Relaxed structures: Ba6ZrS8

In Ba6ZrS8, a fraction x of the S atoms was replaced by Se. Every composition used one cell of 15 atoms with 8 of these sites, and the atoms and the lattice relaxed.

Ba6ZrS8 (Fm-3m), relaxed in vdW-DF3-opt1 (Quantum ESPRESSO):
{"group": "Fm-3m", "cell": {"a": 12.448}, "sites": [["Ba", "24d", 0, 0.25, 0.25], ["S", "8c", 0.25, 0.25, 0.25], ["S", "24e", 0, 0, 0.2107], ["Zr", "4a", 0, 0, 0]]}

Ba6ZrS8 (Fm-3m), relaxed in optB88-vdW (CP2K):
{"group": "Fm-3m", "cell": {"a": 12.636}, "sites": [["Ba", "24d", 0, 0.25, 0.25], ["S", "8c", 0.25, 0.25, 0.25], ["S", "24e", 0, 0, 0.21], ["Zr", "4a", 0, 0, 0]]}

Ba6ZrSe2S6 (Fm-3m), relaxed in PBEsol (our DFT code):
{"group": "Fm-3m", "cell": {"a": 12.545}, "sites": [["Ba", "24d", 0, 0.25, 0.25], ["S", "24e", 0, 0, 0.209], ["Se", "8c", 0.25, 0.25, 0.25], ["Zr", "4a", 0, 0, 0]]}

Ba6ZrSe2S6 (Fm-3m), relaxed in vdW-DF3-opt1 (Quantum ESPRESSO):
{"group": "Fm-3m", "cell": {"a": 12.59}, "sites": [["Ba", "24d", 0, 0.25, 0.25], ["S", "24e", 0, 0, 0.2092], ["Se", "8c", 0.25, 0.25, 0.25], ["Zr", "4a", 0, 0, 0]]}

Ba6ZrSe5S3 (Fmm2), relaxed in PBEsol (our DFT code):
{"group": "Fmm2", "cell": {"a": 12.63, "b": 12.765, "c": 12.713}, "sites": [["Ba", "8b", 0.25, 0.25, 0.0007], ["Ba", "8c", 0, 0.2476, 0.2498], ["Ba", "8d", 0.247, 0, 0.2503], ["S", "4a", 0, 0, 0.2066], ["S", "8c", 0, 0.2043, 0.0005], ["Se", "4a", 0, 0, 0.7845], ["Se", "8b", 0.25, 0.25, 0.2508], ["Se", "8d", 0.2178, 0, 0.0003], ["Zr", "4a", 0, 0, 0.0042]]}

Ba6ZrSe5S3 (Fmm2), relaxed in vdW-DF3-opt1 (Quantum ESPRESSO):
{"group": "Fmm2", "cell": {"a": 12.67, "b": 12.811, "c": 12.756}, "sites": [["Ba", "8b", 0.25, 0.25, 0.0008], ["Ba", "8c", 0, 0.2475, 0.25], ["Ba", "8d", 0.2469, 0, 0.2504], ["S", "4a", 0, 0, 0.2067], ["S", "8c", 0, 0.2044, 0.0004], ["Se", "4a", 0, 0, 0.784], ["Se", "8b", 0.25, 0.25, 0.2509], ["Se", "8d", 0.2183, 0, 0.0003], ["Zr", "4a", 0, 0, 0.0039]]}

Ba6ZrSe5S3 (Fmm2), relaxed in optB88-vdW (CP2K):
{"group": "Fmm2", "cell": {"a": 12.874, "b": 13.015, "c": 12.96}, "sites": [["Ba", "8b", 0.25, 0.25, 0.0008], ["Ba", "8c", 0, 0.2478, 0.2498], ["Ba", "8d", 0.2473, 0, 0.2503], ["S", "4a", 0, 0, 0.2059], ["S", "8c", 0, 0.2035, 0.0005], ["Se", "4a", 0, 0, 0.7839], ["Se", "8b", 0.25, 0.25, 0.2509], ["Se", "8d", 0.2182, 0, 0.0004], ["Zr", "4a", 0, 0, 0.0047]]}

Ba6ZrSe6S2 (I4/mmm), relaxed in PBEsol (our DFT code):
{"group": "I4/mmm", "cell": {"a": 8.992, "c": 12.833}, "sites": [["Ba", "4c", 0, 0.5, 0], ["Ba", "8f", 0.25, 0.25, 0.25], ["S", "4e", 0, 0, 0.2029], ["Se", "4d", 0, 0.5, 0.25], ["Se", "8h", 0.216, 0.216, 0], ["Zr", "2a", 0, 0, 0]]}

Ba6ZrSe6S2 (I4/mmm), relaxed in vdW-DF3-opt1 (Quantum ESPRESSO):
{"group": "I4/mmm", "cell": {"a": 9.021, "c": 12.88}, "sites": [["Ba", "4c", 0, 0.5, 0], ["Ba", "8f", 0.25, 0.25, 0.25], ["S", "4e", 0, 0, 0.2031], ["Se", "4d", 0, 0.5, 0.25], ["Se", "8h", 0.2164, 0.2164, 0], ["Zr", "2a", 0, 0, 0]]}

Ba6ZrSe8 (Fm-3m), relaxed in vdW-DF3-opt1 (Quantum ESPRESSO):
{"group": "Fm-3m", "cell": {"a": 12.898}, "sites": [["Ba", "24d", 0, 0.25, 0.25], ["Se", "8c", 0.25, 0.25, 0.25], ["Se", "24e", 0, 0, 0.2133], ["Zr", "4a", 0, 0, 0]]}

Ba6ZrSe8 (Fm-3m), relaxed in optB88-vdW (CP2K):
{"group": "Fm-3m", "cell": {"a": 13.112}, "sites": [["Ba", "24d", 0, 0.25, 0.25], ["Se", "8c", 0.25, 0.25, 0.25], ["Se", "24e", 0, 0, 0.213], ["Zr", "4a", 0, 0, 0]]}
